Relaxed point defects in Bi2Ti2O7 (Fd-3m)

Each is one defect in a periodic cell, named by the atoms that it adds and removes. Nearby atoms may have rearranged, and its site needn't be the most stable one. Unless it was free, the lattice is the bulk crystal's, which may come from another functional.

Ti in place of one O atom (Bi16O55Ti17, charge +4), loosely relaxed in r2SCAN:
88
Lattice="0 10.3219 0 -10.3219 0 0 0 0 10.3219" pbc="T T T"
Ti -7.634 7.722 0.003
Ti -2.705 2.601 0.056
Bi -2.552 7.931 0.222
Bi -7.273 2.371 0.273
Bi -10.01 9.967 0.309
O -1.098 3.722 0.528
O -6.327 8.906 0.736
O -8.99 4.286 1.039
O -3.713 9.586 1.229
O -1.764 1.349 1.325
O -3.853 3.318 1.32
O -7.016 6.379 1.289
O -0.877 6.412 1.301
O -3.914 6.515 1.335
O -9.013 8.312 1.338
O -5.788 1.159 1.377
O -1.218 8.971 1.826
O -6.458 3.695 1.875
Ti -7.822 4.971 2.384
Ti -2.491 0.048 2.548
Bi -5.501 7.443 2.595
Ti -5.018 2.606 2.678
Bi -2.594 5.316 2.731
Ti -10.251 7.674 2.72
Bi -7.58 0.219 2.787
Bi -10.293 2.282 2.799
O -9.113 6.238 3.185
O -3.793 1.258 3.36
O -1.116 0.6 3.792
O -8.506 3.763 3.793
O -1.203 3.824 3.781
O -6.459 5.742 3.774
O -6.416 1.773 3.874
O -4.354 3.846 3.905
O -1.322 6.899 3.875
O -6.484 9.133 3.907
O -3.214 9.079 3.903
O -9.556 8.861 3.993
O -8.933 1.157 4.396
O -3.895 6.419 4.358
Bi -10.037 5.095 4.926
Bi -4.768 10.185 5.038
Ti -2.628 7.695 5.132
Ti -7.675 2.549 5.158
Ti -5.302 5.238 5.171
Ti -0.033 10.18 5.209
Bi -2.722 2.849 5.26
Bi -7.732 8.025 5.538
O -6.412 3.796 5.858
O -1.274 8.948 5.912
O -9.084 3.347 6.28
O -0.762 1.235 6.413
O -3.9 4.405 6.431
O -5.961 6.504 6.395
O -3.977 8.438 6.351
O -3.821 1.312 6.515
O -9.099 6.522 6.508
O -1.962 6.507 6.519
O -7.121 1.389 6.602
O -9.027 9.609 6.558
O -1.376 3.873 6.871
O -6.546 9.048 7.169
Ti -0.072 2.655 7.379
Bi -5.431 2.51 7.582
Bi -0.354 7.63 7.627
Ti -2.67 5.163 7.73
Ti -5.16 7.794 7.699
Ti -7.833 0.09 7.902
Bi -2.464 0.26 7.992
Bi -7.89 5.28 7.995
O -3.99 6.384 8.43
O -9.128 1.425 8.678
O -9.684 3.963 8.842
O -1.289 1.993 8.96
O -1.306 5.934 8.98
O -6.491 6.916 9.006
O -4.348 9.007 9.002
O -6.399 0.779 9.098
O -6.523 3.839 9.116
O -3.332 3.943 9.11
O -1.125 9.199 9.235
O -8.423 9.167 9.254
O -3.766 1.235 9.592
O -9.028 6.464 9.554
Ti -10.083 2.587 10.042
Bi -4.972 5.21 10.098
Ti -0.087 5.387 10.316
Ti -5.067 10.168 10.319

Ti in place of one O atom (Bi16O55Ti17, charge +6), loosely relaxed in r2SCAN:
88
Lattice="0 10.3219 0 -10.3219 0 0 0 0 10.3219" pbc="T T T"
Ti -2.559 2.577 0.006
Bi -2.544 8 0.24
O -1.422 3.992 0.638
O -1.636 1.401 1.232
O -9.09 4.382 1.213
O -0.836 6.46 1.249
O -3.698 9.759 1.209
O -3.878 3.434 1.258
O -7.091 6.445 1.306
O -3.864 6.512 1.292
O -8.989 8.439 1.32
O -6.162 9.829 1.256
O -8.795 1.282 1.39
O -6.523 3.735 1.712
O -1.212 9.035 1.787
Bi -2.432 5.128 2.319
Ti -2.185 0.179 2.491
Ti -5.104 2.841 2.572
Ti -7.838 5.042 2.553
Ti -10.275 7.676 2.587
Bi -5.407 7.209 2.728
Ti -4.871 10.172 2.716
Bi -10.121 2.511 2.809
Bi -7.909 10.198 2.765
O -3.746 1.341 2.945
O -6.161 1.325 3.185
O -9.165 6.284 3.257
O -3.399 9.197 3.747
O -8.417 3.718 3.813
O -1.254 3.892 3.841
O -6.481 5.68 3.808
O -1.38 6.997 3.835
O -1.123 0.792 3.851
O -6.096 9.116 3.887
O -4.485 3.808 3.952
O -9.679 8.881 3.99
O -8.979 1.24 4.448
O -4.042 6.526 4.446
Bi -0.192 5.43 5.012
Ti -2.75 7.839 5.014
Bi -2.674 2.785 5.233
Ti -5.236 5.156 5.244
Ti -0.012 10.242 5.238
Ti -7.897 2.615 5.355
Bi -7.818 7.984 5.393
Bi -5.247 10.219 5.692
O -6.551 3.894 5.921
O -1.389 9.06 5.902
O -7.022 1.264 6.424
O -3.881 4.38 6.365
O -1.931 6.473 6.373
O -9.023 6.563 6.385
O -3.976 8.452 6.42
O -0.723 1.219 6.505
O -9.079 3.32 6.5
O -6.042 6.424 6.461
O -9.014 9.55 6.489
O -3.75 1.355 6.581
O -1.383 3.823 6.893
O -6.513 9.005 7.048
Bi -7.695 5.132 7.532
Bi -2.279 0.101 7.657
Ti -2.624 5.133 7.684
Bi -0.323 7.533 7.68
Ti -7.821 0.086 7.842
Ti -0.121 2.629 7.761
Ti -5.168 7.636 7.765
Bi -5.096 2.545 7.943
O -3.971 6.346 8.393
O -9.111 1.268 8.51
O -1.436 1.891 8.936
O -1.305 5.866 8.895
O -6.386 0.806 8.979
O -9.678 3.843 9.036
O -3.413 3.879 8.986
O -6.493 3.953 9.013
O -6.482 6.976 9.057
O -4.458 8.914 9.069
O -1.142 9.039 9.107
O -8.29 9.131 9.214
O -9.153 6.475 9.491
O -3.99 1.401 9.685
Bi -5.043 5.214 10.144
Ti -5.101 10.264 10.061
Ti -7.889 7.511 10.232
Bi -7.975 2.842 10.303
Ti -0.113 5.168 10.254
Bi -9.982 10.188 10.306

Ti in place of one O atom (Bi16O55Ti17, charge -2), loosely relaxed in r2SCAN:
88
Lattice="0 10.3219 0 -10.3219 0 0 0 0 10.3219" pbc="T T T"
Bi -2.395 7.675 0.097
Ti -7.642 7.832 0.13
Bi -6.928 2.056 0.46
O -6.382 9.077 0.618
O -9.238 1.971 0.677
O -1.298 3.872 0.728
O -1.824 1.316 1.281
O -3.906 3.364 1.269
O -0.803 6.501 1.261
O -4.019 9.791 1.287
O -7.069 6.487 1.388
O -3.825 6.602 1.43
O -9.012 8.417 1.369
O -9.198 4.6 1.452
O -1.416 8.982 1.848
O -6.45 3.944 1.91
Ti -5.62 0.288 2.209
Bi -0.133 2.817 2.25
Bi -8.535 0.181 2.39
Ti -2.572 0.004 2.592
Ti -7.745 5.181 2.565
Ti -0.035 7.724 2.568
Ti -5.069 2.882 2.705
Bi -2.592 5.331 2.803
O -4.081 1.228 3.077
Bi -5.29 7.577 3.095
O -6.892 9.552 3.348
O -9.041 6.495 3.45
O -6.431 1.957 3.802
O -1.356 6.971 3.848
O -1.424 0.731 3.921
O -8.488 3.901 3.948
O -6.421 5.754 3.944
O -9.814 8.988 3.922
O -3.375 9.02 3.869
O -4.195 3.893 4
O -1.183 3.973 3.984
O -3.858 6.402 4.413
O -9.039 1.224 4.501
Bi -7.891 7.942 5.012
Ti -7.669 2.452 5.069
Bi -9.969 5.042 5.143
Ti -0.078 0.048 5.175
Ti -2.511 7.709 5.183
Bi -2.426 2.603 5.325
Ti -5.197 5.06 5.296
Bi -5.253 9.841 5.279
O -6.38 3.735 5.946
O -1.366 9.05 5.921
O -3.859 1.138 6.288
O -7.065 1.198 6.409
O -0.806 1.321 6.433
O -8.615 6.486 6.447
O -9.074 9.477 6.424
O -8.993 3.344 6.485
O -3.853 4.247 6.549
O -5.674 6.328 6.541
O -2.01 6.435 6.469
O -3.874 8.483 6.463
O -1.301 3.837 6.996
O -6.467 8.924 7.053
Bi -5.126 2.606 7.587
Bi -2.593 10.094 7.554
Ti -7.75 0.003 7.703
Ti -10.302 2.606 7.738
Ti -2.532 5.179 7.762
Ti -5.217 7.592 7.799
Bi -9.993 7.775 7.886
Bi -7.878 4.976 7.982
O -9.158 1.158 8.331
O -3.886 6.334 8.595
O -6.398 0.617 8.898
O -4.208 8.878 8.942
O -6.203 3.944 8.958
O -9.671 3.954 8.964
O -8.474 8.957 9.003
O -1.168 8.989 8.954
O -1.273 1.877 9.051
O -3.292 3.872 9.066
O -1.307 5.934 9.076
O -6.396 6.943 9.135
O -3.874 1.303 9.503
O -8.997 6.424 9.573
Ti -5.011 10.181 9.977
Bi -0.099 0.374 10.09
Ti -2.703 2.603 10.305
Ti -10.32 5.17 10.313
Bi -5.055 5.286 10.256

Ti in place of one O atom (Bi16O55Ti17, charge -4), loosely relaxed in r2SCAN:
88
Lattice="0 10.3219 0 -10.3219 0 0 0 0 10.3219" pbc="T T T"
Bi -10.104 0.208 0.046
Bi -8.011 2.434 0.017
Ti -2.428 2.579 0.042
Bi -5.18 4.979 0.243
O -1.264 3.963 0.577
O -6.306 8.987 0.622
O -0.901 6.544 1.218
O -3.789 9.471 1.244
O -5.403 1.294 1.256
O -1.87 1.261 1.33
O -3.803 3.405 1.295
O -9.01 4.993 1.263
O -6.847 6.517 1.291
O -9.028 8.211 1.305
O -3.932 6.447 1.425
O -6.33 3.969 1.903
Bi -7.768 0.508 2.089
Bi -9.91 2.707 2.228
O -1.13 9.123 2.201
Bi -5.338 7.913 2.393
Ti -0.016 7.518 2.522
Ti -5.079 2.594 2.574
Ti -7.681 5.242 2.579
Ti -2.728 10.243 2.56
Bi -2.674 5.195 2.82
Ti -10.214 0.059 3.097
O -3.82 1.292 3.396
O -8.967 6.485 3.449
O -8.443 3.798 3.71
O -6.686 9.146 3.712
O -6.43 1.854 3.812
O -3.325 8.951 3.841
O -1.292 3.765 3.868
O -4.346 3.881 3.879
O -6.428 5.981 3.882
O -1.316 6.875 3.862
O -1.421 0.637 4.07
O -9.659 8.88 4.084
O -3.796 6.343 4.517
O -9.131 1.174 4.696
Bi -7.857 7.778 5.007
Bi -5.466 0.14 5.084
Bi -2.515 2.363 5.067
Ti -2.619 7.724 5.117
Ti -7.819 2.597 5.151
Ti -5.241 5.118 5.168
Bi -0.083 5.035 5.267
Ti -10.289 0 5.62
O -6.49 3.844 5.775
O -1.321 8.96 6.049
O -6.972 1.239 6.314
O -9.101 3.396 6.309
O -3.972 1.198 6.395
O -9.063 6.439 6.411
O -0.938 1.316 6.547
O -3.961 4.405 6.53
O -5.879 6.399 6.475
O -1.773 6.406 6.452
O -3.834 8.403 6.463
O -8.995 9.371 6.59
O -1.29 3.91 6.927
O -6.384 9.069 6.931
Ti -7.657 0.016 7.745
Ti -0.009 2.653 7.744
Ti -2.661 5.132 7.692
Ti -5.221 7.716 7.673
Bi -0.134 7.656 7.714
Bi -2.742 10.117 7.697
Bi -4.961 2.645 7.865
Bi -7.704 5.331 7.868
O -8.996 1.33 8.003
O -3.856 6.457 8.478
O -6.303 0.692 8.928
O -9.636 4.047 8.896
O -6.519 7.027 8.94
O -3.298 3.82 8.998
O -6.339 3.974 8.95
O -1.333 6.001 8.999
O -4.34 9.001 8.971
O -1.157 1.983 9.092
O -1.385 8.964 9.056
O -8.375 9.213 9.17
O -9.019 6.542 9.412
O -3.748 1.275 9.454
Bi -2.676 7.56 10.149
Ti -5.061 0.052 10.219
Ti -0.012 5.246 10.255
Ti -7.761 7.811 10.301

Ti in place of one O atom (Bi16O55Ti17, charge +3, atomic moments summing to 0.9 μB), loosely relaxed in r2SCAN:
88
Lattice="0 10.3219 0 -10.3219 0 0 0 0 10.3219" pbc="T T T"
Ti -2.761 2.65 0.023
Ti -5.084 10.164 0
Bi -2.552 7.948 0.21
Bi -7.311 2.35 0.277
Bi -9.989 9.954 0.29
O -1.221 3.822 0.509
O -6.302 8.872 0.724
O -9.054 4.255 1.112
O -3.682 9.624 1.199
O -1.701 1.377 1.268
O -3.906 3.301 1.304
O -7.01 6.339 1.285
O -0.864 6.433 1.307
O -3.91 6.521 1.313
O -5.821 1.127 1.393
O -8.979 8.303 1.356
O -1.201 8.986 1.825
O -6.505 3.663 1.911
Ti -7.83 4.969 2.404
Ti -2.455 0.093 2.503
Bi -5.487 7.41 2.607
Ti -5.046 2.599 2.687
Bi -2.55 5.305 2.679
Ti -10.229 7.691 2.734
Bi -7.587 0.187 2.812
Bi -10.231 2.294 2.807
O -9.108 6.241 3.22
O -3.78 1.259 3.321
O -1.105 0.623 3.782
O -8.504 3.768 3.837
O -1.202 3.846 3.777
O -6.452 5.724 3.775
O -6.41 1.754 3.901
O -4.353 3.83 3.901
O -1.318 6.898 3.861
O -6.443 9.092 3.938
O -3.189 9.087 3.865
O -9.544 8.889 3.987
O -3.892 6.427 4.327
O -8.923 1.167 4.43
Bi -10.044 5.087 4.963
Bi -4.747 10.21 4.994
Ti -2.628 7.71 5.089
Ti -7.663 2.557 5.202
Ti -5.276 5.223 5.169
Ti -0.039 10.216 5.227
Bi -2.694 2.863 5.268
Bi -7.717 8.005 5.542
O -6.388 3.794 5.875
O -1.276 8.959 5.89
O -9.055 3.344 6.346
O -3.965 8.45 6.326
O -0.745 1.242 6.432
O -3.864 4.431 6.399
O -5.936 6.509 6.369
O -3.834 1.338 6.498
O -9.109 6.522 6.518
O -1.951 6.516 6.494
O -7.1 1.375 6.617
O -9.028 9.6 6.559
O -1.359 3.869 6.894
O -6.54 9.026 7.157
Ti -0.045 2.64 7.487
Bi -5.419 2.478 7.63
Bi -0.366 7.659 7.599
Ti -2.643 5.178 7.71
Ti -5.149 7.806 7.669
Ti -7.858 0.095 7.905
Bi -2.488 0.266 7.983
Bi -7.936 5.228 8.002
O -3.977 6.393 8.409
O -9.118 1.366 8.663
O -9.706 3.961 8.902
O -1.339 1.985 8.963
O -1.307 5.966 8.972
O -6.474 6.894 8.997
O -4.344 9.006 8.993
O -6.401 0.755 9.098
O -6.546 3.846 9.117
O -3.376 3.944 9.067
O -8.398 9.124 9.241
O -1.151 9.212 9.203
O -3.817 1.259 9.56
O -9.018 6.444 9.57
Ti -10.187 2.555 10.144
Bi -5.015 5.265 10.06
Ti -0.104 5.375 10.316
Ti -7.625 7.699 10.32

Ti in place of one O atom (Bi16O55Ti17, charge +1, atomic moments summing to 2.6 μB), loosely relaxed in r2SCAN:
88
Lattice="0 10.3219 0 -10.3219 0 0 0 0 10.3219" pbc="T T T"
Ti -5.137 10.181 0.049
Bi -2.533 8.005 0.179
Bi -9.943 10.027 0.314
Bi -7.482 2.321 0.374
O -1.405 3.983 0.577
O -6.318 8.873 0.713
O -1.696 1.411 1.192
O -9.112 4.226 1.158
O -3.814 6.482 1.24
O -3.67 9.649 1.189
O -3.957 3.327 1.278
O -7.02 6.301 1.262
O -0.824 6.46 1.284
O -8.965 8.257 1.347
O -5.797 1.126 1.401
O -1.179 9.025 1.803
O -6.555 3.645 1.924
Ti -7.836 4.999 2.424
Bi -2.378 5.204 2.449
Ti -2.423 0.151 2.481
Ti -5.076 2.595 2.667
Bi -5.405 7.361 2.651
Ti -10.224 7.704 2.701
Bi -10.055 2.269 2.83
Bi -7.618 0.144 2.855
O -9.113 6.241 3.238
O -3.746 1.295 3.278
O -1.072 0.65 3.75
O -1.157 3.809 3.764
O -6.465 5.724 3.767
O -1.32 6.897 3.824
O -3.15 9.106 3.844
O -6.408 1.761 3.924
O -8.496 3.765 3.87
O -4.413 3.819 3.909
O -9.55 8.929 3.94
O -6.199 8.84 4.12
O -3.946 6.479 4.317
O -8.899 1.152 4.541
Bi -10.077 5.08 4.98
Ti -2.626 7.674 5.033
Bi -4.709 10.193 4.982
Bi -2.73 2.896 5.224
Ti -5.266 5.209 5.181
Ti -0.032 10.213 5.214
Ti -7.613 2.558 5.252
Bi -7.638 7.943 5.563
O -6.395 3.824 5.914
O -1.266 8.953 5.863
O -3.823 4.515 6.333
O -3.941 8.48 6.338
O -0.774 1.235 6.423
O -9.048 3.342 6.373
O -5.954 6.522 6.363
O -1.923 6.529 6.46
O -3.816 1.406 6.553
O -9.122 6.462 6.577
O -9.06 9.576 6.574
O -7.085 1.364 6.652
O -1.353 3.881 6.865
O -6.542 9.026 7.159
Ti -0.054 2.618 7.498
Bi -0.336 7.7 7.574
Ti -2.62 5.197 7.688
Ti -5.121 7.832 7.694
Bi -5.412 2.382 7.818
Ti -7.918 0.088 7.899
Bi -2.468 0.264 7.939
Bi -7.941 5.149 7.995
O -3.962 6.406 8.375
O -9.179 1.347 8.628
O -1.435 2.019 8.896
O -9.744 3.967 8.887
O -1.303 5.991 8.94
O -3.426 3.943 9.005
O -6.448 6.9 8.999
O -4.353 9.002 9.013
O -6.453 0.741 9.125
O -6.598 3.783 9.246
O -8.409 9.113 9.238
O -1.081 9.275 9.222
O -3.9 1.279 9.506
O -8.989 6.418 9.553
Bi -5.038 5.286 10.037
Ti -0.074 2.624 10.233
Ti -2.806 2.655 10.306
Ti -0.084 5.351 10.257
Ti -7.63 7.68 10.321

Ti in place of one O atom (Bi16O55Ti17, charge +5, atomic moments summing to 0.8 μB), loosely relaxed in r2SCAN:
88
Lattice="0 10.3219 0 -10.3219 0 0 0 0 10.3219" pbc="T T T"
Ti -2.735 2.614 0.037
Ti -5.069 10.164 0.002
Bi -2.549 7.923 0.233
Bi -7.279 2.342 0.284
Bi -9.988 9.941 0.325
O -1.131 3.753 0.514
O -6.324 8.903 0.727
O -9.006 4.277 1.046
O -3.709 9.601 1.225
O -1.766 1.375 1.318
O -3.866 3.348 1.31
O -7.01 6.376 1.283
O -0.896 6.42 1.304
O -9.033 8.269 1.31
O -5.761 1.181 1.357
O -3.91 6.482 1.36
O -1.213 8.991 1.817
O -6.475 3.684 1.86
Ti -7.826 4.969 2.38
Ti -2.491 0.07 2.537
Bi -5.51 7.436 2.598
Ti -5.015 2.61 2.671
Bi -2.601 5.306 2.733
Ti -10.247 7.669 2.728
Bi -7.594 0.219 2.836
Bi -10.305 2.27 2.811
O -9.108 6.244 3.192
O -3.796 1.267 3.356
O -1.117 0.651 3.794
O -1.144 3.737 3.768
O -8.517 3.763 3.792
O -6.454 5.736 3.764
O -6.417 1.768 3.874
O -4.353 3.852 3.897
O -1.318 6.895 3.869
O -3.192 9.094 3.897
O -6.517 9.155 3.909
O -9.551 8.895 3.964
O -3.893 6.428 4.34
O -8.929 1.167 4.423
Bi -10.028 5.096 4.93
Bi -4.747 10.187 5.032
Ti -2.623 7.699 5.125
Ti -7.658 2.569 5.174
Ti -5.292 5.24 5.17
Ti -0.031 10.179 5.21
Bi -2.734 2.838 5.27
Bi -7.712 8.004 5.56
O -6.405 3.804 5.861
O -1.263 8.946 5.898
O -9.078 3.362 6.285
O -3.972 8.441 6.343
O -0.773 1.234 6.415
O -3.889 4.424 6.417
O -5.955 6.523 6.376
O -3.808 1.294 6.529
O -9.072 6.486 6.547
O -1.95 6.512 6.511
O -7.115 1.389 6.604
O -9.032 9.606 6.557
O -1.375 3.875 6.859
O -6.549 9.049 7.174
Ti -0.072 2.653 7.365
Bi -5.428 2.475 7.614
Bi -0.343 7.624 7.625
Ti -2.677 5.178 7.716
Ti -5.152 7.8 7.699
Ti -7.86 0.101 7.898
Bi -2.455 0.242 7.99
Bi -7.885 5.249 8.007
O -3.989 6.39 8.425
O -9.136 1.425 8.665
O -9.703 3.97 8.835
O -1.312 1.988 8.952
O -1.307 5.957 8.981
O -6.491 6.907 8.997
O -4.347 9.017 8.994
O -6.407 0.808 9.099
O -3.346 3.947 9.096
O -6.534 3.739 9.213
O -8.426 9.173 9.256
O -1.074 9.191 9.294
O -9.025 6.454 9.533
O -3.778 1.243 9.561
Ti -10.144 2.613 10.036
Bi -4.974 5.217 10.1
Ti -0.094 5.403 10.316
Ti -7.624 7.716 10.314

Ti in place of one O atom (Bi16O55Ti17, charge +7, atomic moments summing to 0.9 μB), loosely relaxed in r2SCAN:
88
Lattice="0 10.3219 0 -10.3219 0 0 0 0 10.3219" pbc="T T T"
Bi -2.549 8.005 0.245
O -1.404 3.997 0.63
O -1.626 1.406 1.229
O -9.077 4.404 1.205
O -0.815 6.477 1.24
O -3.71 9.771 1.212
O -3.852 3.453 1.283
O -7.054 6.455 1.316
O -3.895 6.492 1.296
O -8.951 8.487 1.345
O -6.177 9.752 1.259
O -8.731 1.251 1.396
O -6.52 3.732 1.692
O -1.216 9.036 1.791
Bi -2.446 5.078 2.295
Ti -2.184 0.194 2.476
Ti -5.109 2.838 2.564
Ti -7.842 5.054 2.568
Ti -10.299 7.657 2.582
Bi -5.405 7.22 2.737
Ti -4.872 10.163 2.718
Bi -10.121 2.505 2.818
Bi -7.924 10.162 2.751
O -3.753 1.335 2.947
O -6.174 1.304 3.152
O -9.167 6.284 3.258
O -1.1 0.781 3.834
O -8.411 3.715 3.809
O -1.285 3.844 3.834
O -6.468 5.684 3.806
O -3.469 9.183 3.753
O -1.344 7.05 3.851
O -6.273 9.132 3.853
O -4.492 3.795 3.955
O -9.567 8.918 3.954
O -8.927 1.216 4.412
O -4.025 6.517 4.454
Bi -0.228 5.424 5.013
Ti -2.762 7.828 5.038
Bi -2.693 2.779 5.243
Ti -0.008 10.24 5.241
Ti -7.872 2.603 5.339
Ti -5.23 5.157 5.252
Bi -7.824 7.96 5.416
Bi -5.261 10.223 5.677
O -6.548 3.892 5.918
O -1.368 9.068 5.874
O -6.991 1.264 6.425
O -3.874 4.384 6.369
O -9.07 6.523 6.386
O -1.923 6.484 6.378
O -3.96 8.479 6.424
O -0.716 1.228 6.482
O -9.063 3.305 6.483
O -6.028 6.419 6.479
O -9.01 9.545 6.493
O -3.812 1.315 6.596
O -1.377 3.829 6.887
O -6.494 9.019 7.054
Bi -7.732 5.085 7.506
Bi -2.277 0.083 7.639
Ti -2.63 5.134 7.696
Bi -0.31 7.526 7.71
Ti -7.822 0.086 7.839
Ti -0.122 2.631 7.752
Ti -5.163 7.647 7.768
Bi -5.098 2.529 7.979
O -3.959 6.361 8.404
O -9.113 1.269 8.498
O -1.437 1.889 8.923
O -1.294 5.872 8.894
O -6.401 0.817 9.003
O -9.66 3.861 9.015
O -6.548 3.929 9.039
O -3.402 3.882 8.99
O -6.445 7.014 9.092
O -4.427 8.946 9.056
O -1.164 9.045 9.123
O -8.301 9.138 9.209
O -9.134 6.501 9.507
O -4.011 1.419 9.719
Bi -5.081 5.257 10.134
Ti -5.114 10.258 10.067
Ti -0.096 5.179 10.247
Ti -7.869 7.54 10.248
Ti -2.557 2.587 10.31
Bi -7.983 2.86 10.313
Bi -9.993 10.203 10.285

Ti in place of one O atom (Bi16O55Ti17, charge -1, atomic moments summing to 0.9 μB), loosely relaxed in r2SCAN:
88
Lattice="0 10.3219 0 -10.3219 0 0 0 0 10.3219" pbc="T T T"
Ti -0.047 5.177 0.018
Ti -7.638 7.861 0.139
Bi -7.036 2.172 0.317
Bi -2.482 7.873 0.301
O -6.377 9.139 0.609
O -9.188 1.972 0.804
O -1.288 3.895 0.773
O -3.945 3.325 1.22
O -3.956 9.76 1.209
O -1.819 1.349 1.312
O -0.832 6.539 1.266
O -9.202 4.639 1.445
O -7.068 6.553 1.439
O -9.014 8.434 1.374
O -3.839 6.573 1.493
O -6.49 3.873 1.804
O -1.418 9.014 1.901
Ti -5.674 0.201 2.156
Bi -0.165 2.784 2.315
Bi -8.533 0.149 2.412
Ti -7.747 5.166 2.526
Ti -10.307 7.695 2.615
Ti -2.578 0.037 2.653
Ti -5.092 2.849 2.689
Bi -2.562 5.331 2.816
O -4.144 1.182 3.023
Bi -5.372 7.479 3.059
O -6.889 9.468 3.368
O -9.006 6.49 3.465
O -6.505 1.89 3.659
O -1.35 6.966 3.846
O -1.433 0.769 3.93
O -8.489 3.891 3.915
O -6.343 5.621 3.861
O -9.815 8.985 3.938
O -3.391 9.034 3.883
O -4.165 3.815 3.962
O -1.19 3.958 4.053
O -3.838 6.369 4.442
O -9.059 1.229 4.496
Ti -7.702 2.452 4.995
Bi -7.895 7.949 5.104
Ti -0.102 0.069 5.213
Bi -9.941 5.019 5.2
Ti -2.508 7.694 5.176
Bi -5.215 9.787 5.222
Ti -5.148 5.035 5.311
Bi -2.458 2.685 5.412
O -6.335 3.664 5.819
O -1.392 9.075 5.913
O -3.908 1.066 6.25
O -7.061 1.215 6.396
O -8.981 3.318 6.441
O -9.091 9.546 6.437
O -0.8 1.314 6.489
O -3.81 4.286 6.525
O -5.806 6.275 6.526
O -1.896 6.479 6.47
O -3.889 8.429 6.454
O -8.702 6.495 6.55
O -1.258 3.874 7.009
O -6.517 8.899 7.013
Bi -5.352 2.405 7.449
Bi -2.589 10.107 7.536
Ti -10.229 2.675 7.742
Ti -7.811 10.274 7.696
Ti -2.491 5.239 7.752
Ti -5.235 7.561 7.76
Bi -10.129 7.698 7.984
Bi -7.774 5.172 8.12
O -9.108 1.206 8.37
O -3.907 6.335 8.47
O -6.369 0.657 8.85
O -4.274 8.882 8.909
O -6.118 3.883 8.953
O -9.63 3.998 8.977
O -1.235 6.004 9.021
O -8.496 8.999 9.026
O -1.213 9.059 9.05
O -1.225 1.909 9.078
O -6.453 6.945 9.094
O -3.147 3.987 9.153
O -3.837 1.318 9.454
O -8.999 6.475 9.612
Ti -4.976 10.212 9.934
Bi -0.042 0.391 10.087
Bi -4.817 5.123 10.198
Ti -2.651 2.567 10.29

Ti in place of one O atom (Bi16O55Ti17, charge -3, atomic moments summing to 0.9 μB), loosely relaxed in r2SCAN:
88
Lattice="0 10.3219 0 -10.3219 0 0 0 0 10.3219" pbc="T T T"
Bi -7.896 2.519 0.036
Ti -2.466 2.608 0.072
Bi -5.207 5.038 0.244
O -1.299 4.004 0.599
O -6.278 8.97 0.618
O -0.869 6.602 1.196
O -3.764 9.473 1.249
O -5.411 1.288 1.26
O -3.836 3.431 1.298
O -9.022 4.957 1.267
O -6.845 6.503 1.304
O -9.008 8.273 1.307
O -1.95 1.311 1.354
O -3.893 6.47 1.385
O -6.388 3.93 1.859
Bi -7.812 0.451 2.014
Bi -9.932 2.648 2.152
O -1.046 9.246 2.152
Bi -5.307 7.937 2.383
Ti -0.003 7.57 2.523
Ti -5.102 2.589 2.566
Ti -7.703 5.228 2.585
Ti -2.726 10.291 2.563
Bi -2.667 5.188 2.79
Ti -10.224 0.087 3.213
O -3.851 1.298 3.419
O -8.97 6.501 3.417
O -6.675 9.157 3.685
O -6.46 1.849 3.809
O -8.487 3.822 3.758
O -1.28 3.75 3.832
O -1.323 6.902 3.816
O -3.317 8.952 3.816
O -4.35 3.869 3.875
O -6.455 5.964 3.901
O -1.454 0.655 4.114
O -9.651 8.865 4.108
O -3.812 6.336 4.49
O -9.155 1.177 4.67
Bi -7.845 7.769 4.975
Bi -5.497 0.166 5.07
Bi -2.523 2.388 5.068
Ti -7.833 2.565 5.132
Ti -2.64 7.695 5.072
Bi -0.012 4.959 5.23
Ti -5.255 5.084 5.161
Ti 0 10.306 5.661
O -6.497 3.83 5.773
O -1.335 8.945 6.041
O -7.04 1.222 6.346
O -3.977 1.2 6.38
O -9.1 3.32 6.359
O -9.05 6.421 6.377
O -1.788 6.384 6.418
O -3.853 8.38 6.439
O -3.95 4.386 6.515
O -5.887 6.375 6.487
O -0.92 1.303 6.626
O -9.013 9.412 6.646
O -1.276 3.902 6.947
O -6.383 9.056 6.962
Ti -2.651 5.139 7.671
Bi -0.164 7.599 7.661
Ti -5.196 7.693 7.675
Bi -2.771 10.08 7.654
Ti -0.012 2.686 7.781
Ti -7.612 10.308 7.759
Bi -4.932 2.656 7.878
Bi -7.661 5.352 7.862
O -9.009 1.313 8.307
O -3.851 6.446 8.486
O -6.288 0.696 8.949
O -9.636 4.037 8.938
O -3.276 3.813 8.98
O -6.318 3.984 8.962
O -1.333 6.001 8.984
O -6.502 7.01 8.952
O -4.329 8.99 8.966
O -1.339 8.99 9.026
O -1.101 1.952 9.189
O -8.354 9.205 9.183
O -9.019 6.549 9.422
O -3.738 1.273 9.452
Bi -10.127 0.216 10.108
Bi -2.649 7.577 10.139
Ti -5.04 0.038 10.217
Ti -0.012 5.258 10.257
Ti -7.76 7.801 10.321
